Relaxed structures from a DFT study of B on Si's site next to interstitial H in HfSiO4 (I41/amd)

They can include metastable forms, forms that only their symmetry keeps from distorting, and reference structures, such as a clean host or a free molecule. Many lattices were held, and may come from another functional. Learned potentials proposed many of the starting structures, and made any amorphous part.

A supercell with the defect (1 B, 1 H, 16 Hf, 64 O and 15 Si atoms), relaxed in r2SCAN:
97
Lattice="-6.5812 -6.5812 -5.9708 -6.5812 6.5812 5.9708 -6.5812 6.5812 -5.9708" pbc="T T T"
O -13.138 0.43 -10.8
Si -13.176 1.642 -9.721
O -14.403 1.64 -8.659
O -11.967 1.646 -8.629
Hf -9.889 1.658 -8.203
O -9.915 -2.849 -7.795
O -9.866 -0.421 -7.787
O -16.456 3.715 -7.824
O -9.875 3.742 -7.793
O -13.179 3.718 -7.14
Si -9.894 -1.638 -6.72
Hf -13.173 1.643 -6.729
Si -16.456 4.927 -6.732
Si -9.876 4.953 -6.709
O -11.089 1.649 -6.302
O -8.658 1.654 -6.292
H -8.65 -3.911 -5.891
O -17.671 4.924 -5.652
O -8.669 -1.741 -5.648
O -11.098 -1.615 -5.636
O -15.246 4.923 -5.647
O -11.099 4.921 -5.644
O -8.668 4.955 -5.624
Hf -6.567 -1.644 -5.224
Si -9.874 1.643 -5.219
Hf -13.172 4.929 -5.225
Hf -6.585 4.936 -5.22
O -6.563 -3.718 -4.82
O -13.149 0.424 -4.826
O -6.558 0.43 -4.787
O -13.156 2.855 -4.817
O -6.551 2.858 -4.785
O -13.183 7.006 -4.787
O -9.853 0.412 -4.156
O -10.037 7.074 -4.186
O -9.87 2.86 -4.141
O -16.452 7.014 -4.147
Hf -9.893 -1.687 -3.75
Hf -9.89 4.966 -3.752
Si -13.147 1.634 -3.748
Si -6.542 1.644 -3.704
Hf -16.461 4.933 -3.739
Si -13.194 8.223 -3.71
O -7.803 -1.662 -3.33
O -5.369 -1.636 -3.311
O -14.388 4.923 -3.312
O -11.959 4.943 -3.321
O -7.805 4.947 -3.32
O -5.374 4.941 -3.319
O -14.359 1.618 -2.677
O -11.924 1.63 -2.674
O -7.766 1.644 -2.642
O -5.336 1.643 -2.599
O -14.407 8.23 -2.641
O -11.992 8.222 -2.618
Hf -9.893 8.219 -2.265
Si -6.593 -1.645 -2.241
Hf -9.833 1.643 -2.246
Hf -3.257 1.661 -2.178
Si -13.168 4.936 -2.239
Si -6.589 4.933 -2.241
O -9.87 -0.44 -1.836
O -3.266 -0.403 -1.797
O -9.87 3.723 -1.831
O -9.876 6.149 -1.846
O -6.585 -0.435 -1.155
O -13.13 3.719 -1.17
O -6.574 3.721 -1.155
O -6.593 6.15 -1.169
O -13.184 10.302 -1.15
O -13.19 6.145 -1.149
Hf -13.085 1.63 -0.783
Si -9.873 4.938 -0.758
Hf -6.536 1.641 -0.709
Hf -13.164 8.226 -0.727
O -1.981 1.818 -0.375
O -8.623 1.645 -0.325
O -11.04 1.651 -0.344
O -11.083 8.226 -0.325
O -8.657 8.225 -0.334
O -4.461 1.624 -0.18
O -11.084 4.948 0.327
O -8.661 4.944 0.324
Si -9.839 1.65 0.75
Hf -6.593 4.934 0.744
Si -9.866 8.226 0.754
B -3.749 1.614 1.016
O -6.591 2.858 1.181
O -3.45 2.767 1.768
O -9.868 2.868 1.824
O -9.869 7.013 1.834
O -9.865 9.439 1.837
Hf -9.873 4.951 2.24
O -7.801 4.935 2.65
O -5.375 4.927 2.657
Si -6.591 4.926 3.732
O -6.589 6.145 4.803

A supercell with the defect (1 B, 1 H, 16 Hf, 64 O and 15 Si atoms), relaxed in HSE06:
97
Lattice="-6.5812 -6.5812 -5.9708 -6.5812 6.5812 5.9708 -6.5812 6.5812 -5.9708" pbc="T T T"
O -13.138 0.433 -10.802
Si -13.176 1.642 -9.721
O -14.4 1.639 -8.656
O -11.97 1.646 -8.627
Hf -9.888 1.657 -8.203
O -9.912 -2.849 -7.796
O -9.867 -0.425 -7.789
O -16.455 3.718 -7.827
O -9.874 3.745 -7.795
O -13.177 3.721 -7.139
Si -9.893 -1.639 -6.719
Hf -13.173 1.643 -6.73
Si -16.456 4.926 -6.732
Si -9.876 4.953 -6.709
O -11.085 1.649 -6.305
O -8.66 1.653 -6.294
H -8.658 -3.931 -5.885
O -8.672 -1.737 -5.644
O -11.095 -1.617 -5.634
O -17.668 4.924 -5.65
O -15.248 4.923 -5.646
O -11.096 4.921 -5.641
O -8.671 4.956 -5.621
Hf -6.566 -1.644 -5.224
Si -9.875 1.644 -5.219
Hf -13.172 4.93 -5.225
Hf -6.585 4.938 -5.22
O -6.567 -3.719 -4.822
O -13.147 0.427 -4.83
O -6.558 0.433 -4.789
O -13.154 2.854 -4.82
O -6.552 2.856 -4.787
O -13.186 7.009 -4.789
O -9.855 0.416 -4.153
O -10.042 7.077 -4.179
O -9.871 2.857 -4.14
O -16.451 7.016 -4.146
Si -13.145 1.635 -3.751
Hf -9.891 4.965 -3.751
Hf -9.893 -1.684 -3.75
Si -6.542 1.644 -3.703
Hf -16.46 4.933 -3.739
Si -13.195 8.224 -3.71
O -7.8 -1.659 -3.331
O -5.371 -1.636 -3.314
O -14.385 4.924 -3.314
O -11.961 4.943 -3.323
O -7.801 4.947 -3.322
O -5.375 4.941 -3.321
O -14.356 1.618 -2.68
O -11.926 1.632 -2.673
O -7.764 1.644 -2.64
O -5.339 1.643 -2.597
O -14.406 8.229 -2.638
O -11.995 8.224 -2.616
Hf -9.894 8.219 -2.265
Si -6.592 -1.644 -2.241
Hf -9.832 1.643 -2.246
Hf -3.255 1.66 -2.181
Si -13.168 4.937 -2.239
Si -6.589 4.933 -2.241
O -9.87 -0.442 -1.838
O -3.269 -0.406 -1.8
O -9.87 3.726 -1.834
O -9.875 6.146 -1.847
O -6.584 -0.437 -1.152
O -13.13 3.723 -1.169
O -6.573 3.724 -1.153
O -6.593 6.148 -1.167
O -13.189 6.143 -1.147
O -13.184 10.306 -1.148
Hf -13.084 1.631 -0.786
Si -9.872 4.937 -0.758
Hf -6.536 1.641 -0.708
Hf -13.164 8.227 -0.727
O -1.978 1.814 -0.389
O -8.626 1.646 -0.327
O -11.038 1.652 -0.346
O -11.081 8.227 -0.328
O -8.659 8.225 -0.335
O -4.462 1.623 -0.173
O -11.081 4.946 0.328
O -8.663 4.943 0.326
Si -9.84 1.65 0.75
Hf -6.592 4.935 0.743
Si -9.866 8.226 0.754
B -3.756 1.614 1.024
O -6.595 2.855 1.18
O -3.449 2.762 1.772
O -9.868 2.864 1.826
O -9.869 7.015 1.835
O -9.865 9.437 1.838
Hf -9.872 4.95 2.241
O -7.798 4.938 2.649
O -5.377 4.927 2.655
Si -6.591 4.927 3.732
O -6.585 6.143 4.805

A supercell with the defect (1 B, 1 H, 16 Hf, 64 O and 15 Si atoms), relaxed in PBEsol:
97
Lattice="-6.5812 -6.5812 -5.9708 -6.5812 6.5812 5.9708 -6.5812 6.5812 -5.9708" pbc="T T T"
O -13.146 0.429 -10.807
Si -13.172 1.642 -9.715
O -14.399 1.644 -8.643
O -11.961 1.639 -8.616
Hf -9.887 1.657 -8.204
O -9.917 -2.851 -7.806
O -9.864 -0.418 -7.797
O -16.459 3.709 -7.834
O -9.879 3.737 -7.805
O -13.177 3.715 -7.128
Si -9.899 -1.636 -6.722
Hf -13.177 1.643 -6.722
Si -16.457 4.923 -6.733
Si -9.877 4.947 -6.709
O -11.096 1.647 -6.307
O -8.66 1.654 -6.303
H -8.628 -3.797 -5.971
O -8.666 -1.767 -5.646
O -11.102 -1.609 -5.627
O -17.675 4.924 -5.643
O -15.246 4.918 -5.637
O -11.102 4.919 -5.634
O -8.664 4.942 -5.617
Hf -6.564 -1.643 -5.223
Si -9.878 1.641 -5.217
Hf -13.173 4.929 -5.224
Hf -6.586 4.932 -5.218
O -6.549 -3.716 -4.825
O -13.168 0.424 -4.823
O -6.569 0.426 -4.799
O -13.169 2.858 -4.815
O -6.555 2.858 -4.796
O -13.182 7.002 -4.801
O -9.993 7.074 -4.202
O -9.851 0.404 -4.148
O -9.876 2.861 -4.13
O -16.452 7.011 -4.138
Hf -9.893 -1.699 -3.751
Hf -9.888 4.972 -3.756
Si -13.162 1.637 -3.733
Si -6.552 1.642 -3.706
Hf -16.461 4.932 -3.741
Si -13.186 8.222 -3.715
O -7.804 -1.666 -3.341
O -5.366 -1.632 -3.319
O -14.392 4.924 -3.321
O -11.957 4.943 -3.329
O -7.806 4.944 -3.328
O -5.372 4.944 -3.327
O -11.931 1.626 -2.656
O -14.371 1.628 -2.636
O -7.773 1.644 -2.63
O -5.34 1.638 -2.597
O -14.404 8.229 -2.635
O -11.983 8.214 -2.613
Hf -9.892 8.218 -2.281
Si -6.594 -1.646 -2.24
Hf -9.839 1.641 -2.246
Hf -3.277 1.659 -2.175
Si -13.17 4.933 -2.238
Si -6.59 4.933 -2.238
O -9.876 6.153 -1.861
O -9.87 -0.441 -1.846
O -3.259 -0.403 -1.803
O -9.874 3.721 -1.841
O -13.14 3.711 -1.158
O -6.596 6.152 -1.155
O -6.588 -0.433 -1.146
O -6.571 3.718 -1.145
O -13.192 6.143 -1.138
O -13.18 10.298 -1.141
Hf -13.097 1.626 -0.764
Si -9.873 4.939 -0.762
Hf -6.53 1.641 -0.707
Hf -13.165 8.224 -0.731
O -11.05 1.647 -0.352
O -8.623 1.645 -0.336
O -2.027 1.845 -0.309
O -11.091 8.221 -0.336
O -8.66 8.225 -0.346
O -4.452 1.621 -0.204
O -8.661 4.945 0.333
O -11.087 4.951 0.334
Si -9.841 1.649 0.748
Hf -6.594 4.936 0.746
Si -9.871 8.225 0.752
B -3.656 1.621 0.964
O -6.588 2.861 1.17
O -3.439 2.773 1.771
O -9.872 2.87 1.832
O -9.87 7.012 1.847
O -9.871 9.44 1.847
Hf -9.873 4.95 2.239
O -7.805 4.931 2.643
O -5.374 4.931 2.65
Si -6.593 4.925 3.734
O -6.6 6.146 4.818

A supercell with the defect (1 B, 1 H, 16 Hf, 64 O and 15 Si atoms), relaxed in RPBE:
97
Lattice="-6.5812 -6.5812 -5.9708 -6.5812 6.5812 5.9708 -6.5812 6.5812 -5.9708" pbc="T T T"
O -13.156 0.427 -10.793
Si -13.163 1.642 -9.706
O -11.95 1.63 -8.621
O -14.391 1.655 -8.645
Hf -9.885 1.657 -8.202
O -9.913 -2.858 -7.794
O -9.862 -0.415 -7.789
O -16.464 3.704 -7.823
O -9.889 3.732 -7.799
O -13.168 3.711 -7.132
Si -9.901 -1.634 -6.723
Hf -13.184 1.643 -6.71
Si -16.459 4.924 -6.735
Si -9.877 4.943 -6.712
O -11.106 1.644 -6.29
O -8.66 1.658 -6.297
H -8.622 -3.759 -5.988
O -8.662 -1.765 -5.659
O -17.681 4.928 -5.654
O -11.108 -1.603 -5.639
O -15.244 4.914 -5.648
O -11.105 4.926 -5.646
O -8.657 4.927 -5.635
Hf -6.566 -1.64 -5.22
Si -9.88 1.643 -5.214
Hf -13.174 4.928 -5.222
Hf -6.587 4.925 -5.217
O -6.532 -3.715 -4.811
O -13.2 0.423 -4.791
O -6.585 0.421 -4.795
O -13.188 2.86 -4.787
O -6.562 2.861 -4.792
O -13.184 6.997 -4.796
O -9.848 0.402 -4.157
O -16.449 7.006 -4.15
O -9.917 7.075 -4.242
O -9.88 2.869 -4.14
Hf -9.893 -1.71 -3.751
Hf -9.885 4.991 -3.763
Si -13.188 1.639 -3.708
Si -6.571 1.641 -3.715
Hf -16.461 4.932 -3.743
Si -13.18 8.22 -3.722
O -7.806 -1.672 -3.33
O -5.362 -1.627 -3.308
O -14.397 4.922 -3.31
O -11.954 4.941 -3.315
O -7.808 4.941 -3.318
O -5.368 4.948 -3.315
O -11.944 1.621 -2.652
O -14.404 8.233 -2.651
O -14.39 1.642 -2.592
O -7.785 1.648 -2.642
O -5.351 1.632 -2.624
O -11.977 8.199 -2.631
Hf -9.843 1.642 -2.251
Hf -9.89 8.221 -2.318
Si -6.593 -1.648 -2.238
Hf -3.314 1.653 -2.187
Si -13.173 4.925 -2.236
Si -6.59 4.935 -2.236
O -9.875 6.161 -1.86
O -9.87 -0.436 -1.835
O -3.247 -0.401 -1.793
O -9.88 3.718 -1.83
O -6.592 -0.429 -1.158
O -13.16 3.697 -1.162
O -6.568 3.714 -1.156
O -6.598 6.156 -1.159
O -13.172 10.292 -1.155
O -13.197 6.139 -1.148
Si -9.875 4.944 -0.768
Hf -13.091 1.619 -0.738
Hf -6.518 1.64 -0.705
Hf -13.165 8.22 -0.74
O -11.059 1.637 -0.34
O -8.621 1.649 -0.329
O -11.103 8.217 -0.33
O -8.662 8.227 -0.339
O -4.442 1.613 -0.23
O -2.106 1.853 -0.173
O -8.661 4.948 0.32
O -11.093 4.958 0.319
Si -9.839 1.647 0.746
Hf -6.596 4.937 0.749
Si -9.878 8.225 0.743
B -3.489 1.635 0.864
O -6.581 2.864 1.176
O -3.42 2.787 1.759
O -9.878 2.873 1.817
O -9.874 7.011 1.836
O -9.881 9.442 1.833
Hf -9.873 4.949 2.235
O -7.811 4.922 2.654
O -5.373 4.939 2.659
Si -6.594 4.926 3.734
O -6.611 6.149 4.813
